Relaxed surfaces of La5IrS4 (I4/m)

Miller indices refer to the conventional cell with roughly a = 9.4 Å, c = 6.0 Å. A slab's termination, or an adsorbate's site, needn't be the most stable one. Unless it was free, the lattice is the bulk crystal's, which may come from another functional.

A (001) slab (3 Ir, 15 La and 12 S atoms), relaxed in RPBE:
30
Lattice="9.4239 0 0 0 9.4239 0 0 0 21.6843" pbc="T T F"
S 6.567 0.904 7.765
S 0.904 2.857 7.765
Ir 4.712 4.712 7.822
S 8.519 6.567 7.765
S 2.857 8.519 7.765
La 3.8 1.995 7.937
La 7.429 3.8 7.937
La 1.995 5.624 7.937
La 5.624 7.429 7.937
La 0 0 7.989
Ir 0 0 10.842
La 6.655 0.91 10.842
S 3.8 1.86 10.842
La 0.91 2.769 10.842
S 7.564 3.8 10.842
La 4.712 4.712 10.842
S 1.86 5.624 10.842
La 8.514 6.655 10.842
S 5.624 7.564 10.842
La 2.769 8.514 10.842
La 0 0 13.695
La 3.8 1.995 13.748
La 7.429 3.8 13.748
La 1.995 5.624 13.748
La 5.624 7.429 13.748
S 6.567 0.904 13.919
S 0.904 2.857 13.919
Ir 4.712 4.712 13.862
S 8.519 6.567 13.919
S 2.857 8.519 13.919

A (001) slab with N added as an adsorbate (3 Ir, 15 La, 1 N and 12 S atoms), relaxed in RPBE with the first 20 atoms held:
31
Lattice="9.4239 0 0 0 9.4239 0 0 0 21.6843" pbc="T T F"
S 6.567 0.904 6.515
S 0.904 2.857 6.515
S 8.519 6.567 6.515
S 2.857 8.519 6.515
Ir 4.712 4.712 6.572
La 0 0 6.739
La 3.8 1.995 6.687
La 7.429 3.8 6.687
La 1.995 5.624 6.687
La 5.624 7.429 6.687
Ir 0 0 9.592
La 6.655 0.91 9.592
S 3.8 1.86 9.592
La 0.91 2.769 9.592
S 7.564 3.8 9.592
La 4.712 4.712 9.592
S 1.86 5.624 9.592
La 8.514 6.655 9.592
S 5.624 7.564 9.592
La 2.769 8.514 9.592
La 9.377 9.38 12.446
S 0.735 2.748 12.538
La 7.419 3.829 12.518
Ir 4.956 4.848 12.505
La 5.624 7.493 12.497
S 6.567 0.946 12.653
La 3.678 1.975 12.686
La 1.929 5.486 12.688
S 8.51 6.601 12.733
S 2.789 8.442 12.72
N 3.418 4.019 13.516

A (310) slab (3 Ir, 15 La and 12 S atoms), relaxed in RPBE:
30
Lattice="6.0443 0 0 3.0222 14.9005 0 0 0 21.7686" pbc="T T F"
S 6.044 0.041 7.805
S 3.022 3.001 7.825
S 3.022 8.97 7.844
S 6.044 11.882 7.82
La 3.022 5.966 7.941
Ir 6.044 6.027 7.932
La 6.044 3.138 8.008
La 6.044 8.78 7.951
La 3.022 11.935 8.09
La 6.044 14.892 8.169
La 6.044 5.946 10.844
La 0 0 10.884
Ir 3.022 0 10.884
La 3.022 2.99 10.918
S 6.044 3.012 10.857
S 3.022 5.965 10.909
S 6.044 8.935 10.86
La 3.022 8.955 10.924
S 3.022 11.888 10.911
La 6.044 11.911 10.851
La 3.022 0.009 13.6
La 6.044 2.965 13.679
La 3.022 6.12 13.817
Ir 3.022 8.873 13.836
La 6.044 8.935 13.828
La 3.022 11.762 13.761
S 3.022 3.019 13.949
S 6.044 5.93 13.925
S 6.044 11.9 13.944
S 3.022 14.859 13.963

A (310) slab with N added as an adsorbate (3 Ir, 15 La, 1 N and 12 S atoms), relaxed in RPBE with the first 20 atoms held:
31
Lattice="6.0443 0 0 3.0222 14.9005 0 0 0 21.7686" pbc="T T F"
S 6.044 0.041 6.555
S 3.022 3.001 6.575
S 3.022 8.97 6.594
S 6.044 11.882 6.57
La 3.022 5.966 6.691
Ir 6.044 6.027 6.682
La 6.044 8.78 6.701
La 6.044 3.138 6.758
La 3.022 11.935 6.84
La 6.044 14.892 6.919
La 0 0 9.634
Ir 3.022 0 9.634
S 6.044 3.012 9.607
La 6.044 5.946 9.594
S 6.044 8.935 9.61
La 6.044 11.911 9.601
La 3.022 2.99 9.668
S 3.022 5.965 9.659
La 3.022 8.955 9.674
S 3.022 11.888 9.661
La 3.066 0.034 12.312
La 6.022 2.975 12.426
Ir 2.812 8.662 12.496
La 2.955 5.993 12.594
S 6.262 12.032 12.582
S 2.979 2.986 12.679
S 5.948 5.862 12.705
La 5.963 8.988 12.724
La 3.225 11.846 12.667
S 0.056 0.057 12.756
N 3.981 9.907 13.49
